Relaxed structures from a DFT study of gaseous FeF; name: iron monofluoride

They can include metastable forms and fragments. An ion may have rearranged or come apart. Learned potentials proposed many of the starting structures.

The neutral form of FeF (1 F and 1 Fe atoms, sextet), relaxed in ωB97X-D3(BJ):
2
pbc="F F F"
Fe -0.057 -0.251 -0.854
F 0.057 0.251 0.854

The cation of FeF (1 F and 1 Fe atoms, charge +1, quintet), relaxed in ωB97X-D3(BJ):
2
pbc="F F F"
Fe -0.06 -0.228 -0.815
F 0.06 0.228 0.815

The anion of FeF (1 F and 1 Fe atoms, charge -1, quintet), relaxed in ωB97X-D3(BJ):
2
pbc="F F F"
Fe -0.053 -0.246 -0.89
F 0.053 0.246 0.89
